Relaxed crystal structures

CaC2 (Immm), relaxed in r2SCAN+rVV10:
{"group": "Immm", "cell": {"a": 7.28, "b": 2.668, "c": 6.443}, "sites": [["Ca", "4e", 0.2941, 0, 0], ["C", "4i", 0, 0, 0.2339], ["C", "4j", 0, 0.5, 0.1144]]}

KTlC4 (P-3m1), relaxed in r2SCAN+rVV10:
{"group": "P-3m1", "cell": {"a": 4.947, "c": 10.459}, "sites": [["K", "2c", 0, 0, 0.2691], ["Tl", "2d", "1/3", "2/3", 0.4779], ["C", "2d", "1/3", "2/3", 0], ["C", "6i", 0.1669, 0.8331, 0]]}

KTlC4 (Immm), relaxed in r2SCAN+rVV10:
{"group": "Immm", "cell": {"a": 4.932, "b": 4.27, "c": 22.415}, "sites": [["K", "4i", 0, 0, 0.1227], ["Tl", "4j", 0.5, 0, 0.2411], ["C", "4g", 0, 0.3334, 0], ["C", "4h", 0, 0.1662, 0.5], ["C", "8n", 0.2506, 0.1667, 0]]}

KTlC4 (Cmmm), relaxed in r2SCAN+rVV10:
{"group": "Cmmm", "cell": {"a": 4.956, "b": 20.788, "c": 4.27}, "sites": [["K", "4i", 0, 0.1339, 0], ["Tl", "4j", 0, 0.2857, 0.5], ["C", "4k", 0, 0, 0.3333], ["C", "4l", 0, 0.5, 0.3335], ["C", "8o", 0.2506, 0, 0.1671]]}

KInC4 (P6/mmm), relaxed in r2SCAN+rVV10:
{"group": "P6/mmm", "cell": {"a": 4.937, "c": 10.358}, "sites": [["K", "2e", 0, 0, 0.227], ["In", "2c", "1/3", "2/3", 0], ["C", "2d", "1/3", "2/3", 0.5], ["C", "6m", 0.1668, 0.3336, 0.5]]}

SrHgC4 (P6/mmm), relaxed in r2SCAN+rVV10:
{"group": "P6/mmm", "cell": {"a": 4.96, "c": 8.796}, "sites": [["Sr", "2e", 0, 0, 0.2148], ["Hg", "2c", "1/3", "2/3", 0], ["C", "2d", "1/3", "2/3", 0.5], ["C", "6m", 0.1673, 0.3346, 0.5]]}

LiTlC4 (Immm), relaxed in r2SCAN+rVV10:
{"group": "Immm", "cell": {"a": 4.925, "b": 4.258, "c": 16.365}, "sites": [["Li", "4i", 0, 0, 0.1235], ["Tl", "4j", 0.5, 0, 0.2363], ["C", "4g", 0, 0.3332, 0], ["C", "4h", 0, 0.1655, 0.5], ["C", "8n", 0.2511, 0.1672, 0]]}

CsTlC4 (Immm), relaxed in r2SCAN+rVV10:
{"group": "Immm", "cell": {"a": 4.934, "b": 4.28, "c": 25.168}, "sites": [["Cs", "4i", 0, 0, 0.1208], ["Tl", "4j", 0.5, 0, 0.2429], ["C", "4g", 0, 0.3339, 0], ["C", "4h", 0, 0.1662, 0.5], ["C", "8n", 0.2503, 0.1661, 0]]}

ZnC2 (P-6m2), relaxed in LDA:
{"group": "P-6m2", "cell": {"a": 2.458, "c": 18.387}, "sites": [["Zn", "1a", 0, 0, 0], ["Zn", "2h", "1/3", "2/3", 0.1341], ["C", "2h", "1/3", "2/3", 0.3192], ["C", "2i", "2/3", "1/3", 0.3192], ["C", "1b", 0, 0, 0.5], ["C", "1d", "1/3", "2/3", 0.5]]}

ZnC2 (P-3m1), relaxed in LDA:
{"group": "P-3m1", "cell": {"a": 2.457, "c": 18.467}, "sites": [["Zn", "1a", 0, 0, 0], ["Zn", "2d", "1/3", "2/3", 0.1352], ["C", "2d", "1/3", "2/3", 0.32], ["C", "2c", 0, 0, 0.32], ["C", "2d", "1/3", "2/3", 0.5]]}

ZnC2 (P-3m1), relaxed in LDA:
{"group": "P-3m1", "cell": {"a": 2.461, "c": 23.958}, "sites": [["Zn", "2d", "1/3", "2/3", 0.0502], ["Zn", "2d", "2/3", "1/3", 0.1525], ["C", "2d", "2/3", "1/3", 0.2919], ["C", "2c", 0, 0, 0.292], ["C", "2d", "1/3", "2/3", 0.4305], ["C", "2c", 0, 0, 0.4305]]}

ZnC2 (P-3m1), relaxed in LDA:
{"group": "P-3m1", "cell": {"a": 2.452, "c": 12.827}, "sites": [["Zn", "2d", "1/3", "2/3", 0.1012], ["C", "2d", "1/3", "2/3", 0.3703], ["C", "2c", 0, 0, 0.3704]]}

ZnC2 (P-3m1), relaxed in r2SCAN+rVV10:
{"group": "P-3m1", "cell": {"a": 2.467, "c": 12.986}, "sites": [["Zn", "2d", "1/3", "2/3", 0.1033], ["C", "2d", "1/3", "2/3", 0.3714], ["C", "2c", 0, 0, 0.3715]]}

ZnC2 (P-6m2), relaxed in r2SCAN+rVV10:
{"group": "P-6m2", "cell": {"a": 2.473, "c": 18.661}, "sites": [["Zn", "1a", 0, 0, 0], ["Zn", "2h", "1/3", "2/3", 0.1367], ["C", "2h", "1/3", "2/3", 0.3209], ["C", "2i", "2/3", "1/3", 0.3208], ["C", "1b", 0, 0, 0.5], ["C", "1d", "1/3", "2/3", 0.5]]}
